Relaxed structures from a DFT study of these cases:
- a Se vacancy with added H near the interface of amorphous HfO2 on monolayer WSe2
- a Se vacancy near the interface of amorphous HfO2 on monolayer WSe2

They can include metastable forms and reference structures, such as a clean host or a free molecule. Learned potentials proposed many of the starting structures, and made any amorphous part.

A periodic cell (H9Hf50O104Se31W16, charge -1), relaxed in r2SCAN+rVV10:
210
Lattice="13.1978 0 0 0 11.4296 0 0 0 20.1295" pbc="T T T"
Se 5.261 0.615 1.407
Se 8.654 0.621 1.467
Se 6.864 3.432 1.527
Se 10.253 3.474 1.54
Se 8.572 6.344 1.522
Se 6.953 9.193 1.502
Se 1.908 0.61 1.562
Se 11.892 0.618 1.606
Se 0.295 3.49 1.573
Se 3.577 3.452 1.562
Se 1.965 6.342 1.613
Se 5.217 6.329 1.558
Se 11.889 6.336 1.583
Se 0.326 9.193 1.607
Se 10.259 9.196 1.573
Se 3.568 9.271 1.605
W 6.957 11.154 3.076
W 5.117 2.375 3.174
W 1.934 2.512 3.239
W 8.587 2.482 3.154
W 3.602 5.339 3.241
W 6.911 5.372 3.163
W 10.213 5.378 3.207
W 5.276 8.294 3.17
W 8.575 8.253 3.197
W 10.212 11.102 3.234
W 3.626 11.289 3.175
W 11.857 2.531 3.252
W 0.309 5.379 3.261
W 11.874 8.233 3.258
W 1.974 8.254 3.268
W 0.33 11.095 3.288
H 5.696 0.54 4.09
Se 6.861 3.378 4.753
Se 8.536 6.325 4.846
Se 5.279 6.361 4.81
Se 3.678 9.334 4.845
Se 6.902 9.29 4.812
Se 8.503 0.633 4.858
Se 11.849 0.626 4.927
Se 2.024 0.651 4.944
Se 3.603 3.38 4.916
Se 0.296 3.48 4.924
Se 10.163 3.475 4.871
Se 1.974 6.326 4.914
Se 11.838 6.32 4.918
Se 0.327 9.181 4.944
Se 10.199 9.192 4.902
H 5.869 6.719 7.026
H 2.926 5.815 7.069
O 5.495 3.473 7.29
H 8.527 7.093 7.299
H 0.423 0.376 7.501
O 3.576 6.133 7.714
O 0.181 10.884 7.699
O 0.998 2.097 7.762
O 11.008 2.554 7.812
O 6.175 6.371 7.879
O 8.456 7.754 8.004
Hf 6.016 1.793 8.155
O 2.874 9.407 8.193
O 4.088 0.993 8.262
O 8.016 1.406 8.487
O 13.144 5.052 8.514
O 1.087 7.696 8.543
Hf 12.74 3.167 8.605
Hf 5.036 4.769 8.716
O 11.986 8.67 8.917
O 6.084 11.179 8.96
Hf 2.451 1.914 9.072
O 3.23 3.817 9.132
O 10.737 6.41 9.055
Hf 3.028 7.552 9.125
Hf 0.705 9.683 9.097
Hf 9.982 2.06 9.348
Hf 10.067 8.274 9.319
Hf 4.124 10.51 9.281
O 5.058 8.558 9.359
Hf 6.882 7.517 9.478
O 8.816 3.781 9.623
Hf 12.794 6.71 9.569
O 5.849 2.952 9.746
O 9.92 11.26 9.704
O 2.152 11.418 9.785
O 8.172 9.226 9.871
Hf 7.859 11.255 9.897
O 11.861 1.359 10.184
O 0.908 2.954 10.22
O 6.525 5.538 10.167
O 4.097 6.056 10.228
O 11.336 3.649 10.333
Hf 9.974 5.207 10.628
O 1.665 6.263 10.604
O 2.295 9.053 10.622
O 8.85 7.05 10.745
O 13.111 10.589 10.914
Hf 7.367 3.336 11.044
Hf 2.419 4.392 10.983
O 8.415 1.468 11.115
O 3.23 2.115 11.111
O 13.16 8.039 11.207
O 10.544 9.01 11.229
Hf 11.229 11.148 11.293
O 11.632 6.072 11.421
O 4.304 10.785 11.355
O 6.439 7.866 11.593
O 7.088 10.522 11.693
Hf 12.699 2.676 11.78
Hf 1.759 10.998 11.831
Hf 5.276 6.087 11.897
Hf 1.758 7.758 12.145
Hf 8.493 8.777 12.08
O 8.921 4.341 12.152
O 6.321 1.938 12.331
Hf 4.414 1.315 12.444
O 0.934 4.247 12.376
O 3.824 4.671 12.379
O 6.412 4.485 12.501
O 3.863 7.818 12.458
O 0.787 1.244 12.639
O 11.263 1.305 12.626
Hf 5.318 9.393 12.596
Hf 11.739 7.671 12.671
O 9.39 10.669 12.889
Hf 7.668 0.533 13.152
O 1.415 9.503 13.161
O 11.826 3.731 13.321
O 2.982 0.176 13.37
O 9.78 8.071 13.528
O 0.469 7.119 13.616
O 5.624 11.308 13.624
O 7.199 8.963 13.72
O 11.97 9.514 13.72
O 8.604 2.256 13.821
O 3.691 2.49 13.999
Hf 7.868 4.226 13.957
Hf 0.077 5.057 14.12
O 8.006 6.23 14.117
O 5.257 6.309 14.064
Hf 10.585 2.411 14.214
O 11.469 6.207 14.166
Hf 4.258 4.377 14.435
Hf 1.871 1.521 14.469
O 2.665 5.633 14.541
O 4.846 9.012 14.611
O 0.689 3.114 14.821
Hf 10.278 9.99 14.786
O 7.693 0.014 15.142
O 10.494 0.59 15.122
O 6.222 3.864 15.054
Hf 6.659 7.557 15.09
Hf 0.372 9.337 15.113
O 9.632 4.272 15.152
Hf 9.777 6.489 15.178
Hf 3.528 7.319 15.232
O 1.185 11.251 15.44
Hf 5.62 10.758 15.574
O 2.201 8.696 15.772
O 10.188 8.319 15.992
O 11.493 2.612 16.094
O 13.17 5.153 16.129
O 11.953 10.176 16.169
O 5.204 7.134 16.405
O 2.275 2.086 16.479
O 4.199 4.014 16.533
O 7.95 6.865 16.46
O 6.669 9.379 16.608
O 6.04 1.151 16.685
O 13.122 7.867 16.651
O 3.993 11.097 16.797
O 8.1 2.88 16.87
Hf 0.229 3.21 16.893
Hf 8.238 0.795 17.015
O 2.958 6.56 17.025
O 9.563 10.655 16.998
Hf 11.402 0.578 17.056
Hf 6.162 3.383 17.057
O 10.187 5.845 17.125
Hf 10.091 3.736 17.26
Hf 1.92 0.13 17.399
O 0.063 1.176 17.589
Hf 12.408 6.162 17.832
Hf 1.718 7.987 17.81
O 9.946 1.669 17.933
Hf 10.639 8.988 17.862
O 6.443 5.127 18.024
Hf 3.178 3.119 18.091
O 11.899 4.127 18.138
Hf 4.714 6.437 18.203
Hf 8.13 6.408 18.337
O 1.382 9.925 18.281
O 1.383 3.754 18.382
Hf 5.03 0.514 18.459
O 7.273 0.035 18.593
O 8.815 8.394 18.639
Hf 6.982 9.407 18.595
O 5.186 2.597 18.655
O 3.074 1.128 18.79
O 11.375 7.521 18.85
O 11.529 10.655 18.758
O 8.982 4.561 18.925
O 0.814 6.599 18.856
O 6.423 7.461 18.905
O 3.605 8.026 18.93
O 3.58 4.971 19.133
O 5.17 10.062 19.118
H 12.418 10.549 19.13
H 4.086 8.865 19.171
H 2.665 5.299 19.257
H 8.476 3.982 19.515

A periodic cell (H9Hf50O104Se31W16, charge -1), relaxed in r2SCAN+rVV10:
210
Lattice="13.1978 0 0 0 11.4296 0 0 0 20.1295" pbc="T T T"
Se 5.286 0.606 1.395
Se 8.67 0.61 1.461
Se 3.595 3.444 1.548
Se 6.885 3.424 1.518
Se 10.269 3.463 1.534
Se 5.24 6.322 1.545
Se 8.594 6.333 1.517
Se 6.981 9.18 1.487
Se 1.932 0.599 1.554
Se 11.91 0.607 1.593
Se 0.313 3.481 1.564
Se 1.984 6.335 1.604
Se 11.91 6.323 1.582
Se 0.347 9.182 1.599
Se 10.28 9.186 1.564
Se 3.594 9.267 1.597
W 8.602 2.471 3.148
W 6.973 11.133 3.066
W 5.135 2.371 3.16
W 1.954 2.504 3.227
W 11.876 2.52 3.243
W 3.623 5.33 3.228
W 6.931 5.361 3.155
W 10.233 5.367 3.203
W 8.597 8.244 3.19
W 5.303 8.285 3.159
W 10.232 11.091 3.225
W 3.653 11.286 3.17
W 0.33 5.368 3.255
W 1.998 8.247 3.258
W 11.895 8.223 3.252
W 0.35 11.087 3.277
H 5.696 0.507 4.075
Se 6.876 3.367 4.748
Se 8.519 0.618 4.847
Se 8.556 6.314 4.84
Se 5.299 6.353 4.799
Se 3.703 9.326 4.835
Se 6.923 9.276 4.808
Se 2.044 0.644 4.935
Se 11.869 0.616 4.917
Se 3.621 3.373 4.903
Se 0.316 3.468 4.914
Se 10.183 3.462 4.865
Se 1.996 6.318 4.903
Se 11.86 6.31 4.912
Se 0.35 9.174 4.935
Se 10.221 9.183 4.896
H 2.914 5.833 7.049
H 5.857 6.695 7.015
O 5.469 3.47 7.285
H 8.502 7.093 7.282
H 0.392 0.388 7.5
O 3.552 6.136 7.714
O 0.151 10.898 7.706
O 0.974 2.114 7.768
O 11.009 2.529 7.83
O 6.156 6.354 7.874
O 8.426 7.754 7.987
Hf 5.997 1.789 8.144
O 2.845 9.416 8.192
O 4.064 0.997 8.262
O 7.998 1.397 8.483
O 13.127 5.074 8.502
O 1.062 7.706 8.546
Hf 12.724 3.196 8.613
Hf 5.009 4.762 8.716
O 11.961 8.676 8.912
O 6.061 11.177 8.946
O 10.71 6.419 9.037
Hf 2.428 1.919 9.072
O 3.199 3.823 9.143
Hf 3.006 7.558 9.12
Hf 0.678 9.693 9.099
Hf 10.036 8.285 9.3
O 5.032 8.56 9.341
Hf 4.105 10.513 9.274
Hf 9.964 2.043 9.359
Hf 6.855 7.509 9.464
O 8.797 3.769 9.612
Hf 12.763 6.725 9.564
O 5.826 2.944 9.736
O 9.899 11.235 9.718
O 2.125 11.424 9.784
O 8.136 9.219 9.854
Hf 7.838 11.247 9.888
O 0.87 2.947 10.232
O 6.502 5.521 10.166
O 4.081 6.071 10.22
O 11.787 1.353 10.273
O 11.324 3.66 10.329
Hf 9.947 5.209 10.603
O 1.645 6.27 10.61
O 2.267 9.066 10.625
O 8.81 7.045 10.719
O 13.083 10.598 10.921
Hf 7.342 3.334 11.034
Hf 2.38 4.395 10.992
O 8.406 1.463 11.109
O 3.201 2.113 11.113
O 13.132 8.046 11.205
O 10.508 8.994 11.215
O 4.293 10.785 11.347
Hf 11.19 11.12 11.345
O 11.596 6.083 11.406
O 6.404 7.861 11.576
O 7.072 10.515 11.685
Hf 12.661 2.668 11.806
Hf 1.73 11.017 11.822
Hf 5.25 6.083 11.89
O 8.889 4.356 12.128
Hf 1.73 7.766 12.139
Hf 8.459 8.756 12.065
O 6.3 1.922 12.3
Hf 4.397 1.305 12.43
O 0.897 4.259 12.382
O 3.786 4.684 12.379
O 6.37 4.466 12.502
O 3.832 7.822 12.452
O 0.778 1.26 12.65
Hf 5.287 9.383 12.597
O 11.271 1.258 12.731
Hf 11.706 7.673 12.664
O 9.378 10.675 12.875
Hf 7.649 0.53 13.132
O 1.375 9.522 13.161
O 11.802 3.725 13.344
O 2.964 0.175 13.362
O 9.747 8.055 13.5
O 0.447 7.129 13.62
O 5.613 11.306 13.624
O 7.155 8.945 13.702
O 11.912 9.546 13.669
O 8.565 2.262 13.795
Hf 7.855 4.236 13.939
O 3.691 2.49 13.988
Hf 0.055 5.066 14.135
O 7.988 6.237 14.092
O 5.234 6.312 14.056
Hf 10.544 2.415 14.245
O 11.453 6.206 14.157
Hf 4.267 4.373 14.432
Hf 1.878 1.536 14.466
O 2.662 5.616 14.569
O 4.801 9.009 14.619
O 0.7 3.138 14.833
Hf 10.226 10.044 14.788
O 6.23 3.878 15.058
O 9.616 4.269 15.137
Hf 6.646 7.546 15.092
Hf 0.337 9.398 15.062
O 7.717 11.357 15.112
Hf 9.76 6.497 15.159
O 10.256 0.657 15.271
Hf 3.498 7.303 15.251
O 1.21 11.249 15.437
Hf 5.632 10.735 15.566
O 2.074 8.616 15.774
O 10.164 8.35 15.937
O 11.931 10.297 16.044
O 11.508 2.606 16.095
O 13.16 5.19 16.154
O 7.952 6.829 16.438
O 5.191 7.108 16.401
O 2.287 2.084 16.476
O 4.214 3.993 16.523
O 6.071 1.133 16.64
O 6.692 9.339 16.576
O 8.128 2.863 16.849
O 12.908 8.006 16.806
O 4.006 11.078 16.794
Hf 8.302 0.779 16.944
Hf 0.244 3.219 16.896
Hf 11.404 0.583 17.126
Hf 6.191 3.392 17.058
O 10.213 5.84 17.094
O 2.947 6.581 17.059
O 9.61 10.609 17.128
Hf 10.095 3.73 17.26
Hf 1.951 0.143 17.402
O 0.085 1.19 17.593
Hf 1.688 8.006 17.829
Hf 10.802 8.914 17.795
Hf 12.381 6.125 17.904
O 9.963 1.686 17.98
O 6.447 5.131 18.028
Hf 3.209 3.119 18.09
O 11.902 4.099 18.162
Hf 4.734 6.47 18.224
Hf 8.165 6.422 18.329
O 1.39 9.95 18.303
Hf 5.081 0.501 18.434
O 1.413 3.771 18.37
O 7.31 0.046 18.536
O 5.221 2.586 18.639
O 8.876 8.362 18.579
Hf 7.083 9.42 18.552
O 11.703 10.567 18.709
O 3.112 1.127 18.781
O 8.999 4.561 18.913
O 0.813 6.611 18.873
O 11.297 7.426 18.928
O 6.46 7.484 18.886
O 3.601 8.073 18.91
H 12.628 10.458 18.992
O 3.615 4.975 19.126
H 4.102 8.904 19.147
O 5.247 10.057 19.091
H 2.698 5.295 19.246
H 8.496 3.986 19.509

A periodic cell (H9Hf50O104Se31W16, net moment 1 μB), relaxed in r2SCAN+rVV10:
210
Lattice="13.1978 0 0 0 11.4296 0 0 0 20.1295" pbc="T T T"
Se 5.287 0.615 1.448
Se 8.653 0.606 1.468
Se 6.895 3.446 1.506
Se 10.268 3.458 1.545
Se 5.237 6.327 1.548
Se 8.591 6.333 1.53
Se 6.977 9.174 1.487
Se 1.957 0.595 1.577
Se 11.909 0.607 1.591
Se 3.601 3.44 1.558
Se 0.324 3.472 1.575
Se 1.976 6.343 1.604
Se 11.905 6.322 1.579
Se 0.34 9.185 1.6
Se 10.271 9.187 1.569
Se 3.589 9.252 1.583
W 6.965 11.104 3.071
W 5.215 2.434 3.169
W 1.976 2.499 3.242
W 8.575 2.492 3.156
W 11.879 2.511 3.249
W 3.617 5.344 3.231
W 6.921 5.36 3.168
W 10.235 5.365 3.208
W 8.588 8.244 3.198
W 5.285 8.289 3.166
W 10.232 11.095 3.228
W 3.674 11.201 3.2
W 0.327 5.371 3.255
W 11.89 8.221 3.253
W 1.996 8.258 3.267
W 0.343 11.085 3.283
H 4.898 0.869 4.189
Se 8.502 0.619 4.843
Se 6.905 3.401 4.79
Se 8.556 6.315 4.843
Se 5.288 6.357 4.806
Se 6.912 9.269 4.821
Se 2.035 0.623 4.929
Se 11.863 0.615 4.927
Se 3.638 3.409 4.896
Se 0.324 3.467 4.917
Se 10.185 3.458 4.869
Se 1.985 6.326 4.904
Se 11.86 6.31 4.918
Se 0.338 9.175 4.942
Se 10.218 9.185 4.898
Se 3.699 9.281 4.873
H 5.804 6.73 7.034
H 2.819 5.726 7.192
O 5.48 3.459 7.278
H 8.51 7.054 7.304
H 0.396 0.387 7.52
O 3.545 6.119 7.697
O 0.16 10.888 7.69
O 0.976 2.111 7.758
O 11.017 2.521 7.824
O 6.134 6.364 7.869
O 8.429 7.737 7.985
Hf 5.997 1.784 8.164
O 2.856 9.409 8.177
O 4.063 0.992 8.252
O 8 1.392 8.476
O 13.138 5.073 8.478
O 1.07 7.703 8.538
Hf 12.728 3.198 8.613
Hf 5.012 4.759 8.715
O 11.966 8.669 8.903
O 6.062 11.173 8.948
O 10.716 6.413 9.03
Hf 2.429 1.916 9.069
O 3.199 3.821 9.128
Hf 3.013 7.556 9.12
Hf 0.679 9.686 9.097
Hf 10.041 8.279 9.3
O 5.032 8.554 9.339
Hf 4.104 10.508 9.271
Hf 9.971 2.039 9.358
Hf 6.858 7.505 9.466
O 8.806 3.765 9.607
Hf 12.769 6.72 9.557
O 5.823 2.948 9.742
O 9.906 11.231 9.715
O 8.141 9.213 9.845
O 2.126 11.42 9.774
Hf 7.846 11.241 9.884
O 0.874 2.945 10.227
O 6.509 5.519 10.155
O 4.085 6.058 10.217
O 11.787 1.353 10.28
O 11.335 3.661 10.32
Hf 9.955 5.206 10.6
O 1.65 6.267 10.602
O 2.277 9.06 10.611
O 8.819 7.041 10.719
O 13.09 10.598 10.916
Hf 7.353 3.333 11.032
Hf 2.388 4.391 10.99
O 8.413 1.46 11.103
O 3.204 2.111 11.105
O 13.14 8.047 11.194
O 10.514 8.991 11.211
O 4.29 10.784 11.343
Hf 11.196 11.116 11.348
O 11.606 6.083 11.399
O 6.41 7.858 11.571
O 7.08 10.511 11.678
Hf 12.667 2.666 11.808
Hf 1.738 11.021 11.817
Hf 5.255 6.078 11.887
O 8.9 4.349 12.125
Hf 1.734 7.765 12.131
Hf 8.465 8.753 12.063
O 6.308 1.922 12.295
Hf 4.404 1.309 12.426
O 0.904 4.259 12.38
O 3.793 4.679 12.379
O 3.836 7.818 12.441
O 6.382 4.467 12.496
O 0.786 1.262 12.647
Hf 5.289 9.381 12.586
O 11.282 1.251 12.741
Hf 11.713 7.672 12.657
O 9.385 10.674 12.871
Hf 7.656 0.529 13.123
O 1.384 9.524 13.154
O 11.81 3.722 13.345
O 2.971 0.178 13.359
O 9.755 8.056 13.497
O 0.454 7.132 13.615
O 5.618 11.306 13.611
O 7.157 8.944 13.696
O 11.918 9.551 13.657
O 8.571 2.26 13.795
Hf 7.863 4.235 13.935
O 3.699 2.49 13.987
O 5.236 6.311 14.05
Hf 0.064 5.067 14.135
O 7.996 6.236 14.084
Hf 10.551 2.412 14.245
O 11.462 6.207 14.153
Hf 4.27 4.375 14.432
Hf 1.886 1.538 14.463
O 2.664 5.618 14.57
O 4.8 9.009 14.609
O 0.711 3.143 14.836
Hf 10.235 10.045 14.78
Hf 0.344 9.407 15.049
O 6.235 3.883 15.056
O 9.623 4.27 15.137
Hf 6.647 7.54 15.076
O 7.72 11.348 15.105
Hf 9.767 6.5 15.152
Hf 3.497 7.306 15.248
O 10.238 0.661 15.289
O 1.22 11.249 15.435
Hf 5.638 10.735 15.547
O 2.069 8.614 15.778
O 10.168 8.356 15.932
O 11.937 10.309 16.03
O 11.518 2.603 16.096
O 13.165 5.195 16.157
O 7.954 6.833 16.428
O 5.194 7.107 16.392
O 2.297 2.082 16.477
O 4.222 3.998 16.527
O 6.076 1.138 16.623
O 6.69 9.336 16.565
O 12.899 8.015 16.823
O 4.017 11.072 16.791
Hf 8.316 0.78 16.927
O 8.136 2.865 16.852
Hf 0.251 3.223 16.897
Hf 11.41 0.582 17.133
Hf 6.198 3.388 17.051
O 10.215 5.846 17.095
O 2.95 6.586 17.062
O 9.619 10.606 17.151
Hf 10.104 3.73 17.254
Hf 1.953 0.144 17.401
O 0.094 1.19 17.596
Hf 1.69 8.009 17.831
Hf 10.817 8.91 17.789
Hf 12.383 6.129 17.906
O 9.972 1.69 17.984
O 6.455 5.127 18.03
Hf 3.217 3.115 18.085
O 11.908 4.102 18.165
Hf 4.741 6.467 18.212
Hf 8.172 6.422 18.311
O 1.397 9.953 18.318
Hf 5.088 0.496 18.409
O 1.422 3.765 18.377
O 7.313 0.046 18.52
Hf 7.095 9.419 18.524
O 5.233 2.576 18.641
O 8.88 8.359 18.585
O 11.736 10.555 18.705
O 3.121 1.122 18.782
O 9.009 4.564 18.916
O 0.817 6.614 18.88
O 11.297 7.425 18.94
O 6.463 7.486 18.882
O 3.614 8.074 18.917
H 12.676 10.435 18.938
O 3.623 4.974 19.134
H 4.124 8.906 19.13
O 5.265 10.068 19.117
H 2.701 5.292 19.226
H 8.479 3.973 19.467

A periodic cell (H9Hf50O104Se31W16, net moment 1 μB), relaxed in r2SCAN+rVV10:
210
Lattice="13.1978 0 0 0 11.4296 0 0 0 20.1295" pbc="T T T"
Se 5.236 0.611 1.443
Se 1.905 0.597 1.544
Se 8.608 0.603 1.504
Se 6.904 3.462 1.501
Se 10.27 3.468 1.548
Se 8.578 6.358 1.545
Se 3.566 9.19 1.55
Se 6.95 9.235 1.545
Se 11.875 0.606 1.597
Se 3.617 3.419 1.58
Se 0.325 3.463 1.583
Se 1.967 6.313 1.605
Se 5.232 6.326 1.557
Se 11.895 6.321 1.587
Se 0.316 9.171 1.595
Se 10.245 9.196 1.585
W 3.601 11.119 3.136
W 6.907 11.218 3.144
W 5.319 2.421 3.172
W 1.973 2.473 3.243
W 8.578 2.508 3.164
W 3.617 5.333 3.236
W 6.919 5.366 3.182
W 10.225 5.374 3.216
W 5.256 8.285 3.177
W 8.573 8.265 3.222
W 11.874 2.51 3.254
W 0.318 5.36 3.261
W 1.976 8.234 3.259
W 11.871 8.221 3.26
W 0.321 11.077 3.272
W 10.208 11.102 3.252
H 5.608 0.774 4.142
Se 6.939 3.425 4.821
Se 5.276 6.354 4.817
Se 6.881 9.299 4.829
Se 2.036 0.588 4.911
Se 11.862 0.614 4.932
Se 8.515 0.659 4.883
Se 3.673 3.367 4.873
Se 0.33 3.454 4.92
Se 10.191 3.469 4.878
Se 1.979 6.309 4.908
Se 8.549 6.329 4.856
Se 11.854 6.309 4.925
Se 0.326 9.168 4.936
Se 10.207 9.19 4.92
Se 3.661 9.265 4.871
H 5.811 6.732 7.042
H 2.832 5.731 7.186
O 5.492 3.46 7.284
H 8.516 7.055 7.312
H 0.406 0.383 7.518
O 3.552 6.12 7.703
O 0.165 10.886 7.696
O 0.984 2.111 7.762
O 11.023 2.52 7.83
O 6.142 6.365 7.874
O 8.436 7.74 7.991
Hf 6.004 1.784 8.172
O 2.863 9.409 8.183
O 4.071 0.992 8.258
O 8.007 1.391 8.484
O 13.143 5.072 8.484
O 1.076 7.702 8.544
Hf 12.735 3.196 8.618
Hf 5.019 4.759 8.721
O 11.973 8.669 8.909
O 10.722 6.413 9.036
O 6.069 11.172 8.956
Hf 2.436 1.915 9.073
O 3.208 3.821 9.134
Hf 3.02 7.555 9.124
Hf 0.686 9.686 9.103
Hf 10.048 8.279 9.307
O 5.04 8.554 9.345
Hf 4.111 10.507 9.278
Hf 9.978 2.039 9.365
Hf 6.865 7.506 9.473
O 8.812 3.765 9.613
Hf 12.776 6.719 9.562
O 5.829 2.948 9.749
O 9.913 11.232 9.722
O 2.133 11.419 9.78
O 8.148 9.214 9.852
Hf 7.854 11.241 9.892
O 0.881 2.945 10.232
O 6.516 5.519 10.161
O 4.093 6.059 10.222
O 11.795 1.353 10.286
O 11.341 3.661 10.326
Hf 9.962 5.206 10.606
O 1.658 6.267 10.608
O 2.285 9.061 10.617
O 8.825 7.042 10.725
O 13.097 10.598 10.922
Hf 7.359 3.333 11.039
Hf 2.394 4.391 10.995
O 8.42 1.461 11.11
O 3.211 2.11 11.111
O 13.147 8.047 11.199
O 10.521 8.991 11.218
O 4.298 10.784 11.35
O 11.612 6.083 11.405
Hf 11.204 11.116 11.354
O 6.417 7.858 11.578
O 7.087 10.512 11.686
Hf 12.675 2.667 11.814
Hf 1.745 11.023 11.822
Hf 5.261 6.078 11.893
O 8.907 4.349 12.132
Hf 1.742 7.765 12.136
Hf 8.473 8.753 12.07
O 6.315 1.922 12.301
Hf 4.411 1.308 12.432
O 0.912 4.258 12.385
O 3.801 4.677 12.383
O 3.843 7.818 12.448
O 6.389 4.468 12.502
Hf 5.296 9.381 12.593
O 0.793 1.262 12.655
O 11.289 1.252 12.748
Hf 11.721 7.672 12.663
O 9.392 10.675 12.877
Hf 7.663 0.53 13.131
O 1.39 9.526 13.159
O 2.978 0.179 13.365
O 11.818 3.724 13.351
O 9.762 8.055 13.503
O 0.461 7.131 13.619
O 5.626 11.306 13.618
O 7.165 8.944 13.703
O 11.924 9.551 13.663
O 8.578 2.26 13.802
Hf 7.871 4.235 13.941
O 3.708 2.49 13.994
Hf 0.073 5.067 14.141
O 8.004 6.237 14.091
O 5.243 6.31 14.055
O 11.47 6.208 14.159
Hf 10.558 2.414 14.252
Hf 4.278 4.374 14.438
Hf 1.894 1.539 14.47
O 2.671 5.615 14.573
O 4.809 9.008 14.616
O 0.719 3.144 14.843
Hf 10.242 10.049 14.787
O 6.243 3.882 15.061
O 9.631 4.271 15.143
Hf 6.655 7.541 15.082
Hf 0.351 9.411 15.053
O 7.729 11.347 15.112
Hf 9.775 6.502 15.158
O 10.244 0.664 15.297
Hf 3.505 7.304 15.252
O 1.23 11.251 15.443
Hf 5.646 10.735 15.554
O 2.075 8.612 15.78
O 10.174 8.359 15.938
O 11.945 10.313 16.034
O 11.527 2.605 16.103
O 13.174 5.197 16.164
O 7.962 6.836 16.435
O 5.201 7.105 16.396
O 2.306 2.085 16.484
O 4.231 4.001 16.535
O 6.087 1.139 16.629
O 6.696 9.337 16.576
O 12.902 8.018 16.828
O 4.025 11.076 16.796
Hf 8.325 0.781 16.934
O 8.146 2.867 16.861
Hf 0.26 3.226 16.904
Hf 11.418 0.584 17.14
Hf 6.207 3.39 17.057
O 10.224 5.848 17.099
O 2.955 6.58 17.063
O 9.629 10.609 17.158
Hf 10.113 3.733 17.26
Hf 1.962 0.148 17.409
O 0.103 1.192 17.603
Hf 1.697 8.01 17.831
Hf 10.825 8.912 17.794
Hf 12.39 6.131 17.912
O 9.981 1.693 17.993
O 6.465 5.13 18.036
Hf 3.226 3.118 18.095
O 11.916 4.105 18.171
Hf 4.747 6.466 18.214
Hf 8.18 6.427 18.319
O 1.405 9.954 18.32
Hf 5.099 0.5 18.414
O 1.431 3.768 18.384
O 7.322 0.047 18.528
Hf 7.097 9.42 18.535
O 5.244 2.58 18.648
O 8.885 8.365 18.593
O 11.746 10.555 18.711
O 3.132 1.125 18.788
O 9.02 4.571 18.924
O 0.824 6.618 18.885
O 11.302 7.426 18.946
O 6.469 7.487 18.896
O 3.627 8.083 18.896
H 12.686 10.434 18.944
O 3.633 4.975 19.144
H 4.136 8.915 19.115
O 5.268 10.071 19.122
H 2.712 5.292 19.242
H 8.487 3.976 19.468
